Relaxed structures: Fddd RuAl2(001) on F-43m GaP(100)

5 cells of RuAl2(001) on 6 of GaP(100), with [010] along [01-1]; the film is strained by −1.9% and −3.5% in the plane and +1.4% along its normal. The learned potential PET-MAD placed the film on the substrate, for up to three pairs of terminations. DFT then relaxed up to 6 Å on each side of the interface, with the rest of the substrate held and the rest of the film rigid, and the same atoms of each slab alone.

The interface (110 Al, 42 Ga, 42 P and 55 Ru atoms), relaxed in r2SCAN+rVV10:
249
Lattice="0 7.6854 0 -11.5282 -3.8427 0 0 0 56" pbc="T T F"
Ga -9.606 -1.92 7.264
Ga -5.764 1.923 7.264
Ga -1.921 5.766 7.264
P -5.759 -0.251 7.395
P -9.603 0.254 7.395
P -1.918 0.254 7.395
P -9.601 3.591 7.395
P -1.916 3.591 7.395
P -5.761 4.096 7.395
Ga -11.525 -0.002 8.843
Ga -7.68 -0.001 8.842
Ga -3.84 -0.002 8.843
Ga -11.523 3.842 8.842
Ga -7.683 3.841 8.843
Ga -3.838 3.842 8.842
P -11.521 -1.923 10.227
P -7.687 -1.923 10.225
P -7.679 1.92 10.227
P -3.845 1.92 10.225
P -3.836 5.762 10.227
P -0.002 5.763 10.225
Ga -9.602 -1.922 11.581
Ga -5.763 -1.921 11.574
Ga -9.605 1.922 11.574
Ga -5.759 1.921 11.581
Ga -1.92 1.922 11.574
Ga -1.917 5.763 11.581
P -9.607 0 12.935
P -5.764 0 12.935
P -1.921 0 12.935
P -9.607 3.843 12.935
P -5.764 3.843 12.935
P -1.921 3.843 12.935
Ga -7.685 0 14.293
Ga -3.843 0 14.293
Ga 0 0 14.293
Ga -7.685 3.843 14.293
Ga -3.843 3.843 14.293
Ga 0 3.843 14.293
P -7.685 -1.921 15.652
P -7.685 1.921 15.652
P -3.843 1.921 15.652
P 0 1.921 15.652
P -3.843 5.764 15.652
P 0 5.764 15.652
Ga -9.607 -1.921 17.011
Ga -5.764 -1.921 17.011
Ga -9.607 1.921 17.011
Ga -5.764 1.921 17.011
Ga -1.921 1.921 17.011
Ga -1.921 5.764 17.011
P -9.607 0 18.369
P -5.764 0 18.369
P -1.921 0 18.369
P -9.607 3.843 18.369
P -5.764 3.843 18.369
P -1.921 3.843 18.369
Ga -3.867 -0.006 19.711
Ga 0.001 0.07 19.678
Ga -7.663 3.841 19.715
Ga 0.001 3.82 19.701
Ga -7.671 -0.023 19.777
Ga -3.858 3.811 19.775
P 0.001 5.809 20.923
P -11.527 -1.912 21.104
P -7.636 1.955 21.096
P -3.9 5.789 21.083
P -7.634 -1.994 21.153
P -3.894 1.84 21.151
Ga -9.663 2.017 22.286
Ga -1.876 5.829 22.265
Ga -9.583 -1.926 22.48
Ga -1.943 1.878 22.479
Ga -5.796 1.768 22.619
Ga -5.73 5.621 22.615
P -9.429 0.151 23.582
P -2.142 3.962 23.555
P -1.559 -0.079 23.865
P -9.959 3.825 23.885
P -6.028 -0.188 24.138
P -5.501 3.658 24.132
Ga -3.744 -0.249 24.348
Ga -7.781 3.526 24.362
Ga -0.023 3.686 24.356
Al -9.151 0.755 25.985
Al -2.262 4.593 25.965
Al -11.501 -3.03 26.3
Ru -2.268 -0.502 26.369
Ru -9.247 3.347 26.381
Ru -4.671 3.342 26.445
Al -9.257 -1.754 26.495
Ru -6.827 -0.462 26.462
Al -4.603 0.86 26.528
Al -11.522 1.981 26.512
Al -6.956 2.059 26.54
Al -2.315 2.082 26.502
Al -6.87 4.735 26.508
Al -4.554 5.87 26.52
Ru -0.018 3.288 26.659
Al -10.278 0.139 28.635
Al -1.092 0.13 28.631
Al -3.365 4.009 28.56
Ru -10.33 -2.449 28.718
Al -8.029 -1.13 28.714
Al -3.398 -1.087 28.735
Al -5.739 0.123 28.713
Ru -8.043 1.428 28.702
Ru -3.442 1.436 28.701
Al -10.348 2.724 28.713
Al -5.717 2.751 28.723
Al -8.054 3.941 28.695
Ru -5.729 5.277 28.708
Ru -1.135 5.29 28.712
Al -1.117 2.728 28.783
Al -9.179 -3.038 30.919
Al -11.478 -1.816 30.947
Al -6.873 -1.803 30.938
Ru -9.188 -0.498 30.922
Ru -4.583 -0.497 30.923
Al -11.485 0.797 30.89
Al -6.889 0.813 30.921
Al -2.258 0.804 30.899
Al -9.189 2.04 30.928
Al -4.572 2.034 30.938
Ru -11.498 3.342 30.926
Ru -6.877 3.348 30.923
Ru -2.28 3.347 30.924
Al -4.553 4.635 30.888
Al -2.259 5.88 30.937
Ru -8.034 -2.416 33.143
Al -10.339 -1.111 33.145
Al -5.728 -1.111 33.145
Al -8.03 0.124 33.141
Al -3.419 0.124 33.141
Ru -10.34 1.427 33.143
Ru -5.729 1.427 33.143
Ru -1.118 1.427 33.143
Al -8.034 2.732 33.145
Al -3.422 2.732 33.145
Al -10.336 3.967 33.141
Al -5.725 3.967 33.141
Al -1.113 3.967 33.141
Ru -3.423 5.27 33.143
Al -1.117 6.575 33.145
Al -11.492 -3.031 35.364
Al -9.184 -1.797 35.368
Ru -11.492 -0.493 35.366
Ru -6.881 -0.493 35.366
Ru -2.269 -0.493 35.366
Al -9.186 0.811 35.364
Al -4.575 0.811 35.364
Al -11.49 2.046 35.368
Al -6.879 2.046 35.368
Al -2.268 2.046 35.368
Ru -9.186 3.349 35.366
Ru -4.575 3.35 35.366
Al -6.88 4.654 35.364
Al -2.269 4.654 35.364
Al -4.573 5.889 35.368
Ru -10.34 -2.416 37.59
Al -8.034 -1.111 37.592
Al -3.422 -1.111 37.592
Al -10.336 0.124 37.588
Al -5.725 0.124 37.588
Al -1.113 0.124 37.588
Ru -8.034 1.427 37.59
Ru -3.423 1.427 37.59
Al -10.339 2.732 37.592
Al -5.728 2.732 37.592
Al -1.117 2.732 37.592
Al -8.03 3.967 37.588
Al -3.419 3.967 37.588
Ru -5.729 5.27 37.59
Ru -1.118 5.27 37.59
Al -9.186 -3.031 39.811
Al -11.49 -1.797 39.814
Al -6.879 -1.797 39.814
Ru -9.186 -0.493 39.813
Ru -4.575 -0.493 39.813
Al -11.492 0.811 39.811
Al -6.88 0.811 39.811
Al -2.269 0.811 39.811
Al -9.184 2.046 39.814
Al -4.573 2.046 39.814
Ru -11.492 3.349 39.813
Ru -6.881 3.349 39.813
Ru -2.269 3.349 39.813
Al -4.575 4.654 39.811
Al -2.268 5.889 39.814
Ru -8.034 -2.416 42.036
Al -10.339 -1.111 42.038
Al -5.728 -1.111 42.038
Al -8.03 0.124 42.035
Al -3.419 0.124 42.035
Ru -10.34 1.427 42.036
Ru -5.729 1.427 42.036
Ru -1.118 1.427 42.036
Al -8.034 2.732 42.038
Al -3.422 2.732 42.038
Al -10.336 3.967 42.035
Al -5.725 3.967 42.035
Al -1.113 3.967 42.035
Ru -3.423 5.27 42.036
Al -1.117 6.575 42.038
Ru -11.493 -0.494 44.221
Ru -6.881 -0.494 44.221
Ru -2.27 -0.494 44.221
Ru -9.187 3.348 44.221
Ru -4.576 3.348 44.221
Al -11.495 -3.034 44.255
Al -9.181 -1.796 44.258
Al -9.19 0.809 44.255
Al -4.578 0.809 44.255
Al -11.487 2.047 44.258
Al -6.876 2.047 44.258
Al -2.265 2.047 44.258
Al -6.884 4.652 44.255
Al -2.273 4.652 44.255
Al -4.57 5.89 44.258
Ru -10.337 -2.418 46.407
Ru -8.031 1.424 46.407
Ru -3.42 1.424 46.407
Ru -5.726 5.267 46.407
Ru -1.114 5.267 46.407
Al -8.02 -1.119 46.491
Al -3.408 -1.119 46.491
Al -10.347 0.125 46.487
Al -5.736 0.125 46.487
Al -1.125 0.125 46.487
Al -10.325 2.724 46.491
Al -5.714 2.724 46.491
Al -1.103 2.724 46.491
Al -8.041 3.967 46.487
Al -3.43 3.967 46.487
Ru -9.179 -0.494 48.576
Ru -4.568 -0.494 48.576
Ru -11.485 3.349 48.576
Ru -6.873 3.349 48.576
Ru -2.262 3.349 48.576
Al -9.208 -3.037 48.804
Al -11.46 -1.792 48.807
Al -6.849 -1.792 48.807
Al -11.513 0.806 48.804
Al -6.902 0.806 48.804
Al -2.291 0.806 48.804
Al -9.155 2.051 48.807
Al -4.543 2.051 48.807
Al -4.596 4.649 48.804
Al -2.238 5.894 48.807

The strained slab of Fddd RuAl2(001) alone (110 Al and 55 Ru atoms), relaxed in r2SCAN+rVV10:
165
Lattice="0 7.6854 0 -11.5282 -3.8427 0 0 0 35.84" pbc="T T F"
Al -11.469 -3.053 6.721
Al -9.216 -1.793 6.722
Al -9.163 0.79 6.721
Al -4.552 0.79 6.721
Al -11.522 2.049 6.722
Al -6.91 2.049 6.722
Al -2.299 2.049 6.722
Al -6.858 4.633 6.721
Al -2.247 4.633 6.721
Al -4.605 5.892 6.722
Ru -11.496 -0.501 6.874
Ru -6.884 -0.501 6.874
Ru -2.273 -0.501 6.874
Ru -9.19 3.341 6.874
Ru -4.579 3.341 6.874
Ru -10.343 -2.422 9.045
Al -8.048 -1.12 9.008
Al -3.437 -1.12 9.008
Al -10.332 0.119 9.006
Al -5.72 0.119 9.006
Al -1.109 0.119 9.006
Ru -8.037 1.42 9.045
Ru -3.426 1.421 9.045
Al -10.354 2.722 9.008
Al -5.743 2.722 9.008
Al -1.131 2.722 9.008
Al -8.026 3.961 9.006
Al -3.415 3.961 9.006
Ru -5.732 5.263 9.045
Ru -1.12 5.263 9.045
Al -9.19 -3.037 11.242
Al -11.495 -1.806 11.244
Al -6.884 -1.806 11.244
Al -11.495 0.806 11.242
Al -6.884 0.806 11.242
Al -2.273 0.806 11.242
Al -9.189 2.037 11.244
Al -4.578 2.037 11.244
Al -4.578 4.649 11.242
Al -2.272 5.879 11.244
Ru -9.19 -0.5 11.261
Ru -4.579 -0.5 11.261
Ru -11.496 3.342 11.261
Ru -6.885 3.342 11.261
Ru -2.273 3.343 11.261
Ru -8.039 -2.421 13.473
Al -10.344 -1.117 13.475
Al -5.732 -1.117 13.475
Al -8.035 0.118 13.471
Al -3.423 0.118 13.471
Ru -10.344 1.421 13.473
Ru -5.733 1.421 13.473
Ru -1.122 1.421 13.473
Al -8.038 2.726 13.475
Al -3.427 2.726 13.475
Al -10.34 3.961 13.471
Al -5.729 3.961 13.471
Al -1.118 3.961 13.471
Ru -3.427 5.264 13.473
Al -1.121 6.569 13.475
Al -11.496 -3.037 15.694
Al -9.189 -1.803 15.698
Ru -11.496 -0.499 15.696
Ru -6.885 -0.499 15.696
Ru -2.274 -0.499 15.696
Al -9.19 0.806 15.694
Al -4.579 0.806 15.694
Al -11.494 2.04 15.698
Al -6.883 2.04 15.698
Al -2.272 2.04 15.698
Ru -9.191 3.344 15.696
Ru -4.579 3.344 15.696
Al -6.885 4.648 15.694
Al -2.273 4.648 15.694
Al -4.577 5.883 15.698
Ru -10.344 -2.421 17.92
Al -8.038 -1.117 17.922
Al -3.427 -1.117 17.922
Al -10.34 0.118 17.918
Al -5.729 0.118 17.918
Al -1.118 0.118 17.918
Ru -8.039 1.421 17.92
Ru -3.427 1.421 17.92
Al -10.344 2.726 17.922
Al -5.732 2.726 17.922
Al -1.121 2.726 17.922
Al -8.035 3.961 17.918
Al -3.423 3.961 17.918
Ru -5.733 5.264 17.92
Ru -1.122 5.264 17.92
Al -9.19 -3.037 20.141
Al -11.494 -1.803 20.144
Al -6.883 -1.803 20.144
Ru -9.191 -0.499 20.143
Ru -4.579 -0.499 20.143
Al -11.496 0.806 20.141
Al -6.885 0.806 20.141
Al -2.273 0.806 20.141
Al -9.189 2.04 20.144
Al -4.577 2.04 20.144
Ru -11.496 3.344 20.143
Ru -6.885 3.344 20.143
Ru -2.274 3.344 20.143
Al -4.579 4.648 20.141
Al -2.272 5.883 20.144
Ru -8.039 -2.421 22.366
Al -10.344 -1.117 22.368
Al -5.732 -1.117 22.368
Al -8.035 0.118 22.364
Al -3.423 0.118 22.364
Ru -10.344 1.421 22.366
Ru -5.733 1.421 22.366
Ru -1.122 1.421 22.366
Al -8.038 2.726 22.368
Al -3.427 2.726 22.368
Al -10.34 3.961 22.364
Al -5.729 3.961 22.364
Al -1.118 3.961 22.364
Ru -3.427 5.264 22.366
Al -1.121 6.569 22.368
Al -11.5 -3.039 24.584
Al -9.186 -1.802 24.588
Ru -11.497 -0.5 24.551
Ru -6.886 -0.5 24.551
Ru -2.275 -0.5 24.551
Al -9.194 0.803 24.584
Al -4.583 0.803 24.584
Al -11.491 2.041 24.588
Al -6.88 2.041 24.588
Al -2.269 2.041 24.588
Ru -9.191 3.343 24.551
Ru -4.58 3.343 24.551
Al -6.888 4.646 24.584
Al -2.277 4.646 24.584
Al -4.574 5.884 24.588
Ru -10.341 -2.424 26.737
Ru -8.036 1.418 26.737
Ru -3.424 1.418 26.737
Ru -5.73 5.261 26.737
Ru -1.119 5.261 26.737
Al -8.024 -1.125 26.821
Al -3.413 -1.125 26.821
Al -10.351 0.119 26.817
Al -5.74 0.119 26.817
Al -1.129 0.119 26.817
Al -10.329 2.718 26.821
Al -5.718 2.718 26.821
Al -1.107 2.718 26.821
Al -8.046 3.961 26.817
Al -3.434 3.961 26.817
Ru -9.184 -0.5 28.906
Ru -4.572 -0.5 28.906
Ru -11.489 3.343 28.906
Ru -6.878 3.343 28.906
Ru -2.267 3.343 28.906
Al -9.212 -3.042 29.134
Al -11.464 -1.797 29.137
Al -6.853 -1.797 29.137
Al -11.518 0.8 29.134
Al -6.907 0.8 29.134
Al -2.295 0.8 29.134
Al -9.159 2.045 29.137
Al -4.548 2.045 29.137
Al -4.601 4.643 29.134
Al -2.242 5.888 29.137

The interface (110 Al, 42 Ga, 42 P and 55 Ru atoms), relaxed in r2SCAN+rVV10:
249
Lattice="0 7.6854 0 -11.5282 -3.8427 0 0 0 56" pbc="T T F"
P -5.761 -0.011 6.539
P -9.604 3.831 6.539
P -1.919 3.831 6.539
Ga -7.219 -0.002 8.232
Ga -4.31 -0.001 8.236
Ga -11.062 3.841 8.232
Ga -8.153 3.842 8.236
Ga -3.376 3.841 8.232
Ga -0.467 3.842 8.236
P -11.526 -1.923 9.514
P -7.686 -1.921 9.514
P -7.683 1.92 9.514
P -3.843 1.922 9.514
P -3.841 5.763 9.514
P 0 5.765 9.514
Ga -9.606 -1.896 10.894
Ga -9.606 1.894 10.893
Ga -5.763 1.947 10.894
Ga -1.92 1.894 10.893
Ga -5.763 5.737 10.893
Ga -1.92 5.79 10.894
P -5.765 -0.001 12.236
P -9.608 3.842 12.236
P -1.922 3.842 12.236
P -9.608 -0.001 12.263
P -1.922 -0.001 12.263
P -5.765 3.842 12.263
Ga -7.685 0 13.603
Ga -3.843 0 13.603
Ga 0 0 13.603
Ga -7.685 3.843 13.603
Ga -3.843 3.843 13.603
Ga 0 3.843 13.603
P -7.685 -1.921 14.961
P -7.685 1.921 14.961
P -3.843 1.921 14.961
P 0 1.921 14.961
P -3.843 5.764 14.961
P 0 5.764 14.961
Ga -9.607 -1.921 16.32
Ga -5.764 -1.921 16.32
Ga -9.607 1.921 16.32
Ga -5.764 1.921 16.32
Ga -1.921 1.921 16.32
Ga -1.921 5.764 16.32
P -9.607 0 17.678
P -5.764 0 17.678
P -1.921 0 17.678
P -9.607 3.843 17.678
P -5.764 3.843 17.678
P -1.921 3.843 17.678
Ga -7.685 0 19.037
Ga -3.843 0 19.037
Ga 0 0 19.037
Ga -7.685 3.843 19.037
Ga -3.843 3.843 19.037
Ga 0 3.843 19.037
P -7.702 1.922 20.346
P -7.698 -1.908 20.416
P -3.826 1.93 20.421
P -0.004 1.943 20.382
P -3.814 5.776 20.373
P -0.018 5.746 20.464
Ga -5.715 -1.794 21.712
Ga -5.818 2.024 21.702
Ga -9.653 -1.899 21.784
Ga -9.548 1.834 21.78
Ga -1.874 1.965 21.797
Ga -1.985 5.76 21.858
P -9.658 3.794 23.031
P -5.693 3.974 23.03
P -5.85 0.141 23.071
P -1.931 0.06 23.173
P -9.553 -0.046 23.264
P -1.989 3.82 23.278
Ga -7.667 4.209 24.225
Ga -3.964 0.575 24.382
Ga -0.032 6.971 24.527
Ga -0.017 3.89 24.631
Ga -7.54 -0.209 24.708
Ga -4.009 3.748 24.695
P -10.854 -2.345 25.24
P -3.446 6.182 25.341
P -8.07 2.199 25.353
Al -6.875 3.849 26.902
Al -9.193 -2.515 26.967
Ru -6.962 -1.262 27.04
Al -4.503 0.026 26.998
Al -2.264 1.334 27.038
Ru -4.48 2.591 27.004
Al 0.001 5.257 26.955
Ru -11.508 -1.096 27.129
Al -9.181 0.126 27.138
Al -6.756 1.223 27.081
Al -2.215 3.953 27.108
Al -4.675 5.099 27.062
Al -11.496 -3.724 27.154
Ru -9.264 2.65 27.236
Ru -2.215 6.472 27.245
Al -8.082 -1.809 29.278
Al -5.742 -0.592 29.27
Ru -8.02 0.724 29.322
Ru -3.445 0.724 29.319
Al -5.728 2.027 29.317
Al -1.136 2.052 29.328
Al -8.041 3.28 29.312
Al -3.427 3.254 29.3
Ru -5.759 4.548 29.272
Al -3.437 5.859 29.335
Ru -10.343 -3.089 29.354
Al -10.364 -0.559 29.368
Al -10.396 2.026 29.356
Ru -1.126 4.578 29.384
Al -1.112 7.133 29.405
Ru -4.595 -1.19 31.539
Al -6.882 0.111 31.54
Ru -6.89 2.657 31.542
Al -4.59 3.963 31.535
Al -6.897 5.196 31.531
Al -11.508 -2.484 31.556
Ru -9.188 -1.185 31.559
Al -11.506 0.126 31.572
Al -2.296 0.133 31.573
Al -9.188 1.347 31.557
Al -4.589 1.357 31.551
Ru -11.502 2.664 31.581
Ru -2.293 2.656 31.562
Al -9.197 3.962 31.555
Al -2.286 5.198 31.564
Al -10.352 -1.802 33.779
Al -5.741 -1.802 33.779
Al -8.043 -0.568 33.775
Al -3.432 -0.568 33.775
Ru -10.353 0.736 33.777
Ru -5.742 0.736 33.777
Ru -1.131 0.736 33.777
Al -8.046 2.04 33.779
Al -3.435 2.04 33.779
Al -10.349 3.275 33.775
Al -5.738 3.275 33.775
Al -1.126 3.275 33.775
Ru -8.047 4.578 33.777
Ru -3.436 4.578 33.777
Al -1.13 5.883 33.779
Al -11.504 -3.723 35.998
Al -9.197 -2.489 36.002
Ru -11.505 -1.185 36
Ru -6.894 -1.185 36
Al -9.199 0.12 35.998
Al -4.588 0.12 35.998
Al -11.503 1.354 36.002
Al -6.892 1.354 36.002
Al -2.28 1.354 36.002
Ru -9.199 2.658 36
Ru -4.588 2.658 36
Al -6.893 3.962 35.998
Al -2.282 3.962 35.998
Al -4.586 5.197 36.002
Ru -2.282 6.5 36
Ru -10.353 -3.107 38.223
Al -8.046 -1.803 38.225
Al -10.349 -0.568 38.221
Al -5.738 -0.568 38.221
Ru -8.047 0.735 38.223
Ru -3.436 0.736 38.223
Al -10.352 2.04 38.225
Al -5.741 2.04 38.225
Al -1.13 2.04 38.225
Al -8.043 3.275 38.221
Al -3.432 3.275 38.221
Ru -5.742 4.578 38.223
Ru -1.131 4.578 38.223
Al -3.435 5.883 38.225
Al -1.126 7.118 38.221
Al -11.503 -2.489 40.448
Ru -9.199 -1.185 40.447
Ru -4.588 -1.185 40.447
Al -11.504 0.12 40.444
Al -6.893 0.12 40.444
Al -2.282 0.12 40.444
Al -9.197 1.354 40.448
Al -4.586 1.354 40.448
Ru -11.505 2.658 40.447
Ru -6.894 2.658 40.447
Ru -2.282 2.658 40.447
Al -9.199 3.962 40.444
Al -4.588 3.962 40.444
Al -6.892 5.197 40.448
Al -2.28 5.197 40.448
Al -10.352 -1.802 42.672
Al -5.741 -1.802 42.672
Al -8.043 -0.568 42.668
Al -3.432 -0.568 42.668
Ru -10.353 0.736 42.67
Ru -5.742 0.736 42.67
Ru -1.131 0.736 42.67
Al -8.046 2.04 42.672
Al -3.435 2.04 42.672
Al -10.349 3.275 42.668
Al -5.738 3.275 42.668
Al -1.126 3.275 42.668
Ru -8.047 4.578 42.67
Ru -3.436 4.578 42.67
Al -1.13 5.883 42.672
Al -11.508 -3.725 44.888
Al -9.194 -2.487 44.892
Ru -11.506 -1.186 44.855
Ru -6.894 -1.186 44.855
Al -9.203 0.117 44.888
Al -4.591 0.117 44.888
Al -11.5 1.355 44.892
Al -6.889 1.355 44.892
Al -2.277 1.355 44.892
Ru -9.2 2.657 44.855
Ru -4.589 2.657 44.855
Al -6.897 3.96 44.888
Al -2.286 3.96 44.888
Al -4.583 5.198 44.892
Ru -2.283 6.499 44.855
Ru -10.35 -3.11 47.041
Ru -8.044 0.733 47.041
Ru -3.433 0.732 47.041
Ru -5.739 4.575 47.041
Ru -1.127 4.575 47.041
Al -8.032 -1.81 47.124
Al -10.36 -0.567 47.121
Al -5.749 -0.567 47.121
Al -10.338 2.032 47.124
Al -5.727 2.032 47.124
Al -1.116 2.032 47.124
Al -8.054 3.275 47.121
Al -3.443 3.276 47.121
Al -3.421 5.875 47.124
Al -1.137 7.118 47.121
Ru -9.192 -1.186 49.21
Ru -4.581 -1.186 49.21
Ru -11.498 2.657 49.21
Ru -6.886 2.657 49.21
Ru -2.275 2.657 49.21
Al -11.473 -2.483 49.441
Al -11.526 0.114 49.438
Al -6.915 0.114 49.438
Al -2.304 0.114 49.438
Al -9.168 1.36 49.441
Al -4.556 1.36 49.441
Al -9.221 3.957 49.438
Al -4.609 3.957 49.438
Al -6.862 5.202 49.441
Al -2.251 5.202 49.441
